Relaxed point defects in FeAlSi2 (Cmcm)

Each is one defect in a periodic cell, named by the atoms that it adds and removes. Nearby atoms may have rearranged, and its site needn't be the most stable one. Unless it was free, the lattice is the bulk crystal's, which may come from another functional.

Pb in place of one Fe atom (Al16Fe15PbSi32), relaxed in r2SCAN:
64
Lattice="6.9747 0 -7.0604 6.9747 0 7.0604 -6.9747 -8.3256 0" pbc="T T T"
Pb 0 -6.458 -5.295
Al 2.102 -4.539 -5.295
Fe 5.208 -2.371 -5.295
Al 6.975 -0.839 -5.295
Si 6.975 -3.022 -3.834
Si 3.486 -2.91 -3.819
Si -1.95 -7.21 -3.615
Si 1.95 -7.21 -3.615
Si 3.492 -5.342 -3.195
Si 5.262 -1.25 -3.212
Si 8.688 -1.25 -3.212
Si 0 -5.167 -2.878
Al -3.487 -7.832 -1.765
Al 0 -7.78 -1.785
Al 3.487 -7.832 -1.765
Fe 5.218 -5.967 -1.794
Al 5.18 -3.592 -1.805
Al 8.769 -3.592 -1.805
Fe 3.487 -1.839 -1.765
Fe 6.975 -1.836 -1.753
Fe 10.462 -1.839 -1.765
Fe -1.757 -5.967 -1.736
Fe 1.757 -5.967 -1.736
Al 1.794 -3.592 -1.725
Si 6.975 -5.167 -0.652
Si 0 -5.403 -0.268
Si -3.483 -5.342 -0.335
Si 3.483 -5.342 -0.335
Si 1.713 -1.25 -0.318
Si 12.236 -1.25 -0.318
Si 5.234 -1.21 -0.312
Si 8.715 -1.21 -0.312
Si -5.024 -7.21 0.085
Si 5.024 -7.21 0.085
Si -1.766 -7.103 0.346
Si 1.766 -7.103 0.346
Si 0 -3.022 0.304
Si 6.975 -2.952 0.344
Si 3.489 -2.91 0.288
Si 10.461 -2.91 0.288
Fe -3.593 -6.526 1.765
Fe 0 -6.514 1.765
Fe 3.593 -6.526 1.765
Al -1.763 -4.743 1.765
Al 1.763 -4.743 1.765
Al 4.873 -4.539 1.765
Fe 1.767 -2.371 1.765
Fe 5.232 -2.306 1.765
Fe 8.718 -2.306 1.765
Al 3.471 -0.559 1.765
Al 10.479 -0.559 1.765
Al 6.975 -0.524 1.765
Si -1.766 -7.103 3.184
Si 1.766 -7.103 3.184
Si 6.975 -2.952 3.186
Si 3.489 -2.91 3.242
Si 0 -5.403 3.798
Si 5.234 -1.21 3.842
Si 8.715 -1.21 3.842
Si 3.483 -5.342 3.865
Al 0 -7.78 5.315
Fe 1.757 -5.967 5.266
Al 5.18 -3.592 5.336
Fe 6.975 -1.836 5.283

Pb in place of one Al atom (Al15Fe16PbSi32), relaxed in r2SCAN:
64
Lattice="6.9747 0 -7.0604 6.9747 0 7.0604 -6.9747 -8.3256 0" pbc="T T T"
Fe 0 -6.511 -5.295
Al 1.727 -4.719 -5.295
Fe 5.256 -2.325 -5.295
Al 6.975 -0.517 -5.295
Si 3.496 -2.94 -3.866
Si -1.75 -7.109 -3.848
Si 1.75 -7.109 -3.848
Si 6.975 -2.946 -3.823
Si 0 -5.424 -3.191
Si 3.473 -5.343 -3.237
Si 5.232 -1.22 -3.214
Si 8.717 -1.22 -3.214
Al -3.487 -7.822 -1.765
Al 0 -7.79 -1.767
Al 3.487 -7.822 -1.765
Fe -1.784 -5.988 -1.772
Fe 1.784 -5.988 -1.772
Fe 5.191 -5.988 -1.758
Al 5.217 -3.636 -1.787
Al 8.732 -3.636 -1.787
Fe 3.487 -1.842 -1.765
Fe 6.975 -1.828 -1.758
Fe 10.462 -1.842 -1.765
Al 1.758 -3.636 -1.743
Si 0 -5.371 -0.353
Si 5.199 -1.255 -0.362
Si 8.751 -1.255 -0.362
Si 6.975 -5.424 -0.339
Si -3.502 -5.343 -0.293
Si 3.502 -5.343 -0.293
Si 1.743 -1.22 -0.316
Si 12.207 -1.22 -0.316
Si -5.224 -7.109 0.318
Si 5.224 -7.109 0.318
Si -1.788 -7.039 0.278
Si 1.788 -7.039 0.278
Si 6.975 -3.05 0.251
Si 0 -2.946 0.293
Si 3.479 -2.94 0.336
Si 10.47 -2.94 0.336
Fe -3.485 -6.493 1.765
Fe 3.485 -6.493 1.765
Fe 0 -6.395 1.765
Al -1.737 -4.669 1.765
Al 1.737 -4.669 1.765
Al 5.248 -4.719 1.765
Fe 5.248 -2.377 1.765
Fe 8.702 -2.377 1.765
Fe 1.718 -2.325 1.765
Al 3.489 -0.536 1.765
Pb 6.975 -0.491 1.765
Al 10.461 -0.536 1.765
Si 3.479 -2.94 3.194
Si -1.788 -7.039 3.252
Si 1.788 -7.039 3.252
Si 6.975 -3.05 3.28
Si 3.502 -5.343 3.823
Si 0 -5.371 3.883
Si 5.199 -1.255 3.892
Si 8.751 -1.255 3.892
Al 0 -7.79 5.297
Fe 1.784 -5.988 5.303
Al 5.217 -3.636 5.317
Fe 6.975 -1.828 5.288

Pb in place of one Si atom (Al16Fe16PbSi31), relaxed in r2SCAN:
64
Lattice="6.9747 0 -7.0604 6.9747 0 7.0604 -6.9747 -8.3256 0" pbc="T T T"
Fe 0 -6.547 -5.4
Al 1.783 -4.647 -5.45
Fe 5.321 -2.367 -5.302
Al 6.975 -0.531 -5.299
Si 3.494 -2.929 -3.874
Si -1.774 -7.201 -3.824
Si 1.774 -7.201 -3.824
Si 6.975 -3.011 -3.777
Si 3.469 -5.355 -3.278
Pb 0 -5.154 -3.231
Si 5.25 -1.254 -3.208
Si 8.699 -1.254 -3.208
Al 0 -7.79 -1.755
Fe 5.147 -5.989 -1.769
Al 5.214 -3.641 -1.756
Al 8.736 -3.641 -1.756
Fe 3.504 -1.848 -1.761
Fe 10.445 -1.848 -1.761
Al -3.494 -7.85 -1.732
Al 3.494 -7.85 -1.732
Fe -1.883 -6.021 -1.691
Fe 1.883 -6.021 -1.691
Al 1.867 -3.622 -1.651
Fe 6.975 -1.835 -1.744
Si 6.975 -5.43 -0.383
Si 0 -5.475 -0.297
Si 1.728 -1.22 -0.331
Si 5.22 -1.21 -0.315
Si 8.729 -1.21 -0.315
Si 12.222 -1.22 -0.331
Si -3.493 -5.358 -0.241
Si 3.493 -5.358 -0.241
Si 0 -3.009 0.231
Si -5.235 -7.143 0.29
Si 5.235 -7.143 0.29
Si 6.975 -2.943 0.314
Si -1.782 -7.115 0.369
Si 1.782 -7.115 0.369
Si 3.469 -2.899 0.357
Si 10.48 -2.899 0.357
Al 5.192 -4.647 1.611
Al 6.975 -0.48 1.651
Fe -3.544 -6.508 1.773
Fe 0 -6.506 1.793
Fe 3.544 -6.508 1.773
Al -1.718 -4.723 1.794
Al 1.718 -4.723 1.794
Fe 1.654 -2.367 1.759
Fe 5.22 -2.289 1.752
Fe 8.73 -2.289 1.752
Al 3.438 -0.548 1.764
Al 10.511 -0.548 1.764
Si 6.975 -2.631 3.141
Si -1.77 -7.108 3.202
Si 1.77 -7.108 3.202
Si 3.481 -2.929 3.186
Si 3.506 -5.355 3.782
Si 0 -5.434 3.896
Si 5.177 -1.186 3.856
Si 8.773 -1.186 3.856
Al 0 -7.773 5.278
Fe 1.827 -5.989 5.291
Fe 6.975 -1.809 5.275
Al 5.107 -3.622 5.409

Li in place of one Fe atom (Al16Fe15LiSi32), relaxed in r2SCAN:
64
Lattice="6.9747 0 -7.0604 6.9747 0 7.0604 -6.9747 -8.3256 0" pbc="T T T"
Li 0 -6.48 -5.295
Al 1.809 -4.642 -5.295
Fe 5.199 -2.348 -5.295
Al 6.975 -0.614 -5.295
Si 6.975 -2.962 -3.858
Si 3.483 -2.959 -3.821
Si -1.779 -7.126 -3.732
Si 1.779 -7.126 -3.732
Si 3.481 -5.383 -3.185
Si 5.255 -1.241 -3.213
Si 8.694 -1.241 -3.213
Si 0 -5.327 -3.149
Al -3.487 -7.788 -1.765
Al 0 -7.808 -1.754
Al 3.487 -7.788 -1.765
Fe 5.246 -5.988 -1.795
Al 5.231 -3.63 -1.781
Al 8.718 -3.63 -1.781
Fe 3.487 -1.828 -1.765
Fe 10.462 -1.828 -1.765
Fe -1.729 -5.988 -1.735
Fe 1.729 -5.988 -1.735
Al 1.743 -3.63 -1.749
Fe 6.975 -1.839 -1.739
Si 6.975 -5.327 -0.381
Si -3.494 -5.383 -0.346
Si 0 -5.377 -0.288
Si 3.494 -5.383 -0.346
Si 1.719 -1.241 -0.317
Si 5.216 -1.212 -0.306
Si 8.733 -1.212 -0.306
Si 12.23 -1.241 -0.317
Si -5.196 -7.126 0.202
Si 5.196 -7.126 0.202
Si -1.766 -7.089 0.35
Si 1.766 -7.089 0.35
Si 0 -2.962 0.328
Si 3.491 -2.959 0.29
Si 10.458 -2.959 0.29
Si 6.975 -2.919 0.354
Fe -3.608 -6.5 1.765
Fe 0 -6.494 1.765
Fe 3.608 -6.5 1.765
Al -1.783 -4.718 1.765
Al 1.783 -4.718 1.765
Al 5.166 -4.642 1.765
Fe 1.776 -2.348 1.765
Fe 5.203 -2.323 1.765
Fe 8.746 -2.323 1.765
Al 3.465 -0.522 1.765
Al 6.975 -0.519 1.765
Al 10.484 -0.522 1.765
Si -1.766 -7.089 3.181
Si 1.766 -7.089 3.181
Si 3.491 -2.959 3.24
Si 6.975 -2.919 3.176
Si 0 -5.377 3.818
Si 5.216 -1.212 3.836
Si 8.733 -1.212 3.836
Si 3.494 -5.383 3.876
Al 0 -7.808 5.285
Fe 1.729 -5.988 5.265
Al 5.231 -3.63 5.311
Fe 6.975 -1.839 5.269

Li in place of one Al atom (Al15Fe16LiSi32), relaxed in r2SCAN:
64
Lattice="6.9747 0 -7.0604 6.9747 0 7.0604 -6.9747 -8.3256 0" pbc="T T T"
Fe 0 -6.506 -5.295
Al 1.783 -4.708 -5.295
Fe 5.142 -2.326 -5.295
Al 6.975 -0.547 -5.295
Si 6.975 -2.881 -3.886
Si -1.737 -7.118 -3.846
Si 1.737 -7.118 -3.846
Si 3.508 -3.002 -3.768
Si 0 -5.35 -3.278
Si 3.496 -5.439 -3.165
Si 5.227 -1.214 -3.201
Si 8.722 -1.214 -3.201
Al -3.487 -7.786 -1.765
Al 3.487 -7.786 -1.765
Fe -1.667 -5.995 -1.772
Fe 1.667 -5.995 -1.772
Fe 5.308 -5.995 -1.758
Al 1.701 -3.638 -1.793
Fe 3.487 -1.83 -1.765
Fe 10.462 -1.83 -1.765
Al 0 -7.838 -1.711
Al 5.274 -3.638 -1.737
Al 8.675 -3.638 -1.737
Fe 6.975 -1.835 -1.746
Si -3.479 -5.439 -0.365
Si 3.479 -5.439 -0.365
Si 0 -5.321 -0.267
Si 6.975 -5.35 -0.252
Si 1.747 -1.214 -0.329
Si 5.226 -1.23 -0.287
Si 8.724 -1.23 -0.287
Si 12.202 -1.214 -0.329
Si 3.466 -3.002 0.237
Si 10.483 -3.002 0.237
Si -5.238 -7.118 0.315
Si -1.713 -7.098 0.343
Si 1.713 -7.098 0.343
Si 5.238 -7.118 0.315
Si 0 -2.881 0.356
Si 6.975 -2.86 0.422
Fe -3.493 -6.486 1.765
Fe 3.493 -6.486 1.765
Fe 0 -6.391 1.765
Al -1.78 -4.672 1.765
Al 1.78 -4.672 1.765
Al 5.192 -4.708 1.765
Fe 5.091 -2.389 1.765
Fe 8.858 -2.389 1.765
Fe 1.833 -2.326 1.765
Al 3.527 -0.486 1.765
Li 6.975 -0.509 1.765
Al 10.422 -0.486 1.765
Si 6.975 -2.86 3.108
Si -1.713 -7.098 3.187
Si 1.713 -7.098 3.187
Si 3.466 -3.002 3.293
Si 0 -5.321 3.797
Si 5.226 -1.23 3.817
Si 8.724 -1.23 3.817
Si 3.479 -5.439 3.895
Al 0 -7.838 5.241
Fe 1.667 -5.995 5.302
Al 5.274 -3.638 5.267
Fe 6.975 -1.835 5.277

Li in place of one Si atom (Al16Fe16LiSi31, net moment 1.3 μB), relaxed in r2SCAN:
64
Lattice="6.9747 0 -7.0604 6.9747 0 7.0604 -6.9747 -8.3256 0" pbc="T T T"
Fe 0 -6.54 -5.36
Fe 3.284 -6.505 -5.276
Fe 5.318 -2.363 -5.303
Al 6.975 -0.545 -5.292
Al 1.577 -4.647 -5.195
Si 3.488 -2.906 -3.909
Si 6.975 -3.013 -3.773
Si -1.675 -7.1 -3.713
Si 1.675 -7.1 -3.713
Si 3.427 -5.31 -3.292
Si 5.255 -1.233 -3.209
Si 8.695 -1.233 -3.209
Li 0 -5.35 -3.007
Al -3.506 -7.878 -1.772
Al 3.506 -7.878 -1.772
Al 0 -7.717 -1.765
Fe 5.1 -5.988 -1.802
Al 1.796 -3.672 -1.778
Al 5.196 -3.631 -1.77
Al 8.753 -3.631 -1.77
Fe 3.481 -1.857 -1.778
Fe 10.469 -1.857 -1.778
Fe 6.975 -1.807 -1.749
Fe -1.988 -6.022 -1.641
Fe 1.988 -6.022 -1.641
Si 0 -5.449 -0.418
Si 6.975 -5.409 -0.428
Si 1.721 -1.261 -0.345
Si 12.229 -1.261 -0.345
Si 5.213 -1.209 -0.321
Si 8.736 -1.209 -0.321
Si -3.57 -5.302 -0.177
Si 3.57 -5.302 -0.177
Si -5.265 -7.172 0.22
Si 5.265 -7.172 0.22
Si 0 -3.027 0.23
Si 6.975 -2.955 0.257
Si -1.831 -7.081 0.395
Si 1.831 -7.081 0.395
Si 3.494 -2.908 0.36
Si 10.455 -2.908 0.36
Al -1.743 -4.724 1.74
Al 1.743 -4.724 1.74
Fe 5.283 -2.292 1.747
Fe 8.667 -2.292 1.747
Al 6.975 -0.466 1.715
Fe 0 -6.487 1.756
Fe 3.691 -6.505 1.785
Fe 1.657 -2.363 1.757
Al 3.409 -0.541 1.765
Al 10.541 -0.541 1.765
Al 5.398 -4.647 1.866
Si -1.808 -7.076 3.141
Si 1.808 -7.076 3.141
Si 3.486 -2.906 3.152
Si 6.975 -2.865 3.21
Si 3.548 -5.31 3.768
Si 5.202 -1.194 3.817
Si 8.747 -1.194 3.817
Si 0 -5.429 3.87
Al 0 -7.778 5.218
Fe 6.975 -1.841 5.242
Fe 1.874 -5.988 5.259
Al 5.178 -3.672 5.283

Rh in place of one Fe atom (Al16Fe15RhSi32), relaxed in r2SCAN:
64
Lattice="6.9747 0 -7.0604 6.9747 0 7.0604 -6.9747 -8.3256 0" pbc="T T T"
Rh 0 -6.506 -5.295
Al 1.807 -4.654 -5.295
Fe 5.221 -2.341 -5.295
Al 6.975 -0.628 -5.295
Si -1.796 -7.129 -3.765
Si 1.796 -7.129 -3.765
Si 6.975 -2.957 -3.845
Si 3.481 -2.933 -3.846
Si 3.483 -5.367 -3.218
Si 5.236 -1.226 -3.216
Si 8.713 -1.226 -3.216
Si 0 -5.347 -3.107
Al -3.487 -7.81 -1.765
Al 3.487 -7.81 -1.765
Fe 5.213 -5.987 -1.787
Al 1.754 -3.63 -1.751
Al 5.22 -3.63 -1.779
Al 8.729 -3.63 -1.779
Fe 3.487 -1.833 -1.765
Fe 6.975 -1.828 -1.765
Fe 10.462 -1.833 -1.765
Al 0 -7.792 -1.747
Fe -1.762 -5.987 -1.743
Fe 1.762 -5.987 -1.743
Si 6.975 -5.347 -0.423
Si -3.492 -5.367 -0.312
Si 0 -5.389 -0.305
Si 3.492 -5.367 -0.312
Si 1.738 -1.226 -0.314
Si 5.232 -1.221 -0.315
Si 8.717 -1.221 -0.315
Si 12.211 -1.226 -0.314
Si -5.179 -7.129 0.234
Si 5.179 -7.129 0.234
Si -1.752 -7.098 0.328
Si 1.752 -7.098 0.328
Si 0 -2.957 0.315
Si 6.975 -2.953 0.312
Si 3.494 -2.933 0.316
Si 10.455 -2.933 0.316
Fe -3.516 -6.501 1.765
Fe 0 -6.495 1.765
Fe 3.516 -6.501 1.765
Al -1.749 -4.695 1.765
Al 1.749 -4.695 1.765
Al 5.168 -4.654 1.765
Fe 1.754 -2.341 1.765
Fe 5.243 -2.326 1.765
Fe 8.706 -2.326 1.765
Al 3.485 -0.531 1.765
Al 6.975 -0.518 1.765
Al 10.465 -0.531 1.765
Si -1.752 -7.098 3.202
Si 1.752 -7.098 3.202
Si 6.975 -2.953 3.219
Si 3.494 -2.933 3.215
Si 0 -5.389 3.836
Si 3.492 -5.367 3.842
Si 5.232 -1.221 3.845
Si 8.717 -1.221 3.845
Al 0 -7.792 5.277
Fe 1.762 -5.987 5.273
Al 5.22 -3.63 5.309
Fe 6.975 -1.828 5.295

Rh in place of one Al atom (Al15Fe16RhSi32), relaxed in r2SCAN:
64
Lattice="6.9747 0 -7.0604 6.9747 0 7.0604 -6.9747 -8.3256 0" pbc="T T T"
Fe 0 -6.507 -5.295
Al 1.773 -4.716 -5.295
Fe 5.136 -2.329 -5.295
Al 6.975 -0.551 -5.295
Si 6.975 -2.87 -3.891
Si -1.741 -7.128 -3.843
Si 1.741 -7.128 -3.843
Si 3.505 -3.002 -3.762
Si 0 -5.38 -3.272
Si 3.493 -5.443 -3.168
Si 5.22 -1.215 -3.201
Si 8.729 -1.215 -3.201
Al -3.487 -7.786 -1.765
Al 0 -7.84 -1.767
Al 3.487 -7.786 -1.765
Fe -1.666 -6.005 -1.76
Fe 1.666 -6.005 -1.76
Fe 5.308 -6.005 -1.77
Al 1.695 -3.639 -1.798
Fe 3.487 -1.824 -1.765
Fe 6.975 -1.843 -1.754
Fe 10.462 -1.824 -1.765
Al 5.28 -3.639 -1.732
Al 8.67 -3.639 -1.732
Si -3.482 -5.443 -0.362
Si 3.482 -5.443 -0.362
Si 6.975 -5.38 -0.258
Si 0 -5.318 -0.268
Si 1.754 -1.215 -0.329
Si 5.267 -1.205 -0.259
Si 8.683 -1.205 -0.259
Si 12.195 -1.215 -0.329
Si 3.47 -3.002 0.232
Si 10.479 -3.002 0.232
Si -5.234 -7.128 0.313
Si 5.234 -7.128 0.313
Si -1.698 -7.109 0.381
Si 1.698 -7.109 0.381
Si 0 -2.87 0.361
Si 6.975 -2.828 0.433
Fe -3.495 -6.494 1.765
Fe 3.495 -6.494 1.765
Fe 0 -6.316 1.765
Al -1.799 -4.665 1.765
Al 1.799 -4.665 1.765
Al 5.202 -4.716 1.765
Fe 5.084 -2.398 1.765
Fe 8.866 -2.398 1.765
Fe 1.839 -2.329 1.765
Al 3.509 -0.491 1.765
Rh 6.975 -0.501 1.765
Al 10.44 -0.491 1.765
Si -1.698 -7.109 3.149
Si 1.698 -7.109 3.149
Si 6.975 -2.828 3.097
Si 3.47 -3.002 3.298
Si 0 -5.318 3.798
Si 5.267 -1.205 3.79
Si 8.683 -1.205 3.79
Si 3.482 -5.443 3.892
Al 0 -7.84 5.297
Fe 1.666 -6.005 5.29
Al 5.28 -3.639 5.262
Fe 6.975 -1.843 5.285

Rh in place of one Si atom (Al16Fe16RhSi31, net moment 1.3 μB), relaxed in r2SCAN:
64
Lattice="6.9747 0 -7.0604 6.9747 0 7.0604 -6.9747 -8.3256 0" pbc="T T T"
Fe 0 -6.571 -5.416
Fe 5.278 -2.357 -5.291
Al 6.975 -0.564 -5.277
Al 1.594 -4.652 -5.093
Si 3.451 -2.91 -3.914
Si 6.975 -2.997 -3.794
Si -1.671 -7.056 -3.722
Si 1.671 -7.056 -3.722
Si 3.452 -5.326 -3.282
Si 5.247 -1.239 -3.208
Si 8.703 -1.239 -3.208
Rh 0 -5.231 -3.14
Al -3.517 -7.89 -1.792
Al 3.517 -7.89 -1.792
Al 0 -7.727 -1.759
Fe 5.098 -5.988 -1.804
Al 1.733 -3.693 -1.809
Al 5.193 -3.631 -1.775
Al 8.756 -3.631 -1.775
Fe 3.462 -1.869 -1.788
Fe 10.488 -1.869 -1.788
Fe 6.975 -1.807 -1.764
Fe -2.012 -6.041 -1.611
Fe 2.012 -6.041 -1.611
Si 0 -5.425 -0.434
Si 6.975 -5.4 -0.426
Si 1.731 -1.261 -0.329
Si 12.218 -1.261 -0.329
Si 5.221 -1.228 -0.344
Si 8.728 -1.228 -0.344
Si -3.584 -5.301 -0.161
Si 3.584 -5.301 -0.161
Si -5.255 -7.165 0.226
Si 5.255 -7.165 0.226
Si 6.975 -2.981 0.239
Si 0 -3.008 0.253
Si -1.833 -7.084 0.405
Si 1.833 -7.084 0.405
Si 3.511 -2.91 0.358
Si 10.439 -2.91 0.358
Al -1.741 -4.717 1.715
Al 1.741 -4.717 1.715
Fe 5.327 -2.28 1.735
Fe 8.622 -2.28 1.735
Al 6.975 -0.45 1.722
Fe -3.671 -6.507 1.794
Fe 0 -6.477 1.756
Fe 3.671 -6.507 1.794
Fe 1.697 -2.357 1.769
Al 3.434 -0.539 1.767
Al 10.515 -0.539 1.767
Al 5.38 -4.652 1.968
Si -1.797 -7.068 3.136
Si 1.797 -7.068 3.136
Si 3.524 -2.91 3.146
Si 6.975 -2.953 3.259
Si 3.523 -5.326 3.778
Si 5.237 -1.208 3.816
Si 8.713 -1.208 3.816
Si 0 -5.418 3.868
Al 0 -7.764 5.227
Fe 1.876 -5.988 5.256
Al 5.241 -3.693 5.252
Fe 6.975 -1.804 5.27

Mn in place of one Fe atom (Al16Fe15MnSi32, net moment 1.4 μB), relaxed in r2SCAN:
64
Lattice="6.9747 0 -7.0604 6.9747 0 7.0604 -6.9747 -8.3256 0" pbc="T T T"
Mn 0 -6.498 -5.295
Al 1.695 -4.649 -5.295
Fe 5.276 -2.349 -5.295
Al 6.975 -0.536 -5.295
Si 3.479 -2.916 -3.879
Si -1.726 -7.143 -3.772
Si 1.726 -7.143 -3.772
Si 6.975 -2.978 -3.803
Si 3.461 -5.347 -3.256
Si 5.238 -1.236 -3.205
Si 8.711 -1.236 -3.205
Si 0 -5.408 -3.143
Al -3.487 -7.836 -1.765
Al 3.487 -7.836 -1.765
Fe 5.17 -5.988 -1.798
Al 1.763 -3.637 -1.765
Al 5.211 -3.637 -1.765
Al 8.738 -3.637 -1.765
Fe 3.487 -1.849 -1.765
Fe 6.975 -1.818 -1.755
Fe 10.462 -1.849 -1.765
Al 0 -7.778 -1.722
Fe -1.805 -5.988 -1.732
Fe 1.805 -5.988 -1.732
Si 6.975 -5.408 -0.387
Si 0 -5.412 -0.334
Si -3.514 -5.347 -0.274
Si 3.514 -5.347 -0.274
Si 1.736 -1.236 -0.325
Si 5.221 -1.207 -0.313
Si 8.728 -1.207 -0.313
Si 12.213 -1.236 -0.325
Si -5.249 -7.143 0.242
Si 5.249 -7.143 0.242
Si 0 -2.978 0.273
Si 3.496 -2.916 0.348
Si 6.975 -2.944 0.271
Si 10.454 -2.916 0.348
Si -1.782 -7.087 0.351
Si 1.782 -7.087 0.351
Fe -3.598 -6.5 1.765
Fe 0 -6.483 1.765
Fe 3.598 -6.5 1.765
Al -1.75 -4.706 1.765
Al 1.75 -4.706 1.765
Al 5.28 -4.649 1.765
Fe 1.698 -2.349 1.765
Fe 5.288 -2.313 1.765
Fe 8.662 -2.313 1.765
Al 3.457 -0.546 1.765
Al 6.975 -0.481 1.765
Al 10.492 -0.546 1.765
Si -1.782 -7.087 3.179
Si 1.782 -7.087 3.179
Si 3.496 -2.916 3.182
Si 6.975 -2.944 3.259
Si 3.514 -5.347 3.805
Si 5.221 -1.207 3.843
Si 8.728 -1.207 3.843
Si 0 -5.412 3.864
Al 0 -7.778 5.253
Fe 1.805 -5.988 5.262
Al 5.211 -3.637 5.295
Fe 6.975 -1.818 5.285

Mn in place of one Al atom (Al15Fe16MnSi32, net moment 4.3 μB), relaxed in r2SCAN:
64
Lattice="6.9747 0 -7.0604 6.9747 0 7.0604 -6.9747 -8.3256 0" pbc="T T T"
Fe 0 -6.505 -5.295
Al 1.777 -4.709 -5.295
Fe 5.154 -2.327 -5.295
Al 6.975 -0.544 -5.295
Si 6.975 -2.885 -3.884
Si -1.739 -7.116 -3.848
Si 1.739 -7.116 -3.848
Si 3.498 -2.99 -3.781
Si 0 -5.36 -3.272
Si 3.491 -5.43 -3.171
Si 5.225 -1.214 -3.207
Si 8.725 -1.214 -3.207
Al -3.487 -7.782 -1.765
Al 0 -7.833 -1.753
Al 3.487 -7.782 -1.765
Fe -1.672 -5.997 -1.766
Fe 1.672 -5.997 -1.766
Fe 5.302 -5.997 -1.765
Al 1.709 -3.637 -1.78
Al 5.266 -3.637 -1.75
Al 8.684 -3.637 -1.75
Fe 3.487 -1.825 -1.765
Fe 6.975 -1.837 -1.755
Fe 10.462 -1.825 -1.765
Si -3.483 -5.43 -0.359
Si 3.483 -5.43 -0.359
Si 6.975 -5.36 -0.258
Si 0 -5.324 -0.27
Si 1.75 -1.214 -0.324
Si 5.234 -1.225 -0.299
Si 8.716 -1.225 -0.299
Si 12.2 -1.214 -0.324
Si -5.235 -7.116 0.318
Si -1.715 -7.102 0.342
Si 1.715 -7.102 0.342
Si 5.235 -7.116 0.318
Si 3.477 -2.99 0.251
Si 10.473 -2.99 0.251
Si 0 -2.885 0.354
Si 6.975 -2.899 0.383
Fe -3.487 -6.491 1.765
Fe 3.487 -6.491 1.765
Fe 0 -6.386 1.765
Al -1.784 -4.672 1.765
Al 1.784 -4.672 1.765
Al 5.198 -4.709 1.765
Fe 5.131 -2.376 1.765
Fe 8.819 -2.376 1.765
Fe 1.821 -2.327 1.765
Al 3.508 -0.493 1.765
Mn 6.975 -0.52 1.765
Al 10.442 -0.493 1.765
Si 6.975 -2.899 3.147
Si -1.715 -7.102 3.188
Si 1.715 -7.102 3.188
Si 3.477 -2.99 3.28
Si 0 -5.324 3.801
Si 5.234 -1.225 3.829
Si 8.716 -1.225 3.829
Si 3.483 -5.43 3.889
Al 0 -7.833 5.283
Fe 1.672 -5.997 5.296
Al 5.266 -3.637 5.281
Fe 6.975 -1.837 5.286

Mn in place of one Si atom (Al16Fe16MnSi31, net moment 3.9 μB), relaxed in r2SCAN:
64
Lattice="6.9747 0 -7.0604 6.9747 0 7.0604 -6.9747 -8.3256 0" pbc="T T T"
Fe 0 -6.522 -5.339
Fe 5.299 -2.34 -5.299
Al 6.975 -0.515 -5.306
Al 1.641 -4.686 -5.172
Si 3.479 -2.902 -3.908
Si -1.735 -7.084 -3.819
Si 1.735 -7.084 -3.819
Si 6.975 -2.983 -3.792
Si 3.485 -5.327 -3.29
Si 5.236 -1.218 -3.218
Si 8.714 -1.218 -3.218
Mn 0 -5.378 -3.091
Al -3.515 -7.867 -1.771
Al 3.515 -7.867 -1.771
Al 0 -7.747 -1.814
Fe 5.129 -5.989 -1.774
Al 1.778 -3.655 -1.78
Al 5.201 -3.631 -1.769
Al 8.748 -3.631 -1.769
Fe 3.479 -1.854 -1.777
Fe 10.471 -1.854 -1.777
Fe 6.975 -1.81 -1.774
Fe -1.936 -6.012 -1.705
Fe 1.936 -6.012 -1.705
Si 0 -5.422 -0.414
Si 6.975 -5.421 -0.374
Si 1.739 -1.238 -0.325
Si 5.233 -1.221 -0.332
Si 8.716 -1.221 -0.332
Si 12.21 -1.238 -0.325
Si -3.531 -5.316 -0.198
Si 3.531 -5.316 -0.198
Si 0 -3.002 0.249
Si 6.975 -2.981 0.244
Si -5.231 -7.112 0.313
Si -1.776 -7.106 0.338
Si 1.776 -7.106 0.338
Si 5.231 -7.112 0.313
Si 3.5 -2.907 0.362
Si 10.45 -2.907 0.362
Fe 0 -6.486 1.749
Al -1.713 -4.695 1.734
Al 1.713 -4.695 1.734
Fe 5.313 -2.313 1.749
Fe 8.636 -2.313 1.749
Al 6.975 -0.476 1.743
Fe -3.516 -6.5 1.781
Fe 3.516 -6.5 1.781
Fe 1.675 -2.34 1.761
Al 3.474 -0.539 1.76
Al 10.476 -0.539 1.76
Al 5.333 -4.686 1.888
Si -1.752 -7.096 3.19
Si 1.752 -7.096 3.19
Si 3.496 -2.902 3.152
Si 6.975 -2.996 3.259
Si 3.49 -5.327 3.771
Si 5.24 -1.222 3.832
Si 8.709 -1.222 3.832
Si 0 -5.419 3.886
Al 0 -7.776 5.287
Fe 1.845 -5.989 5.287
Al 5.197 -3.655 5.281
Fe 6.975 -1.826 5.282
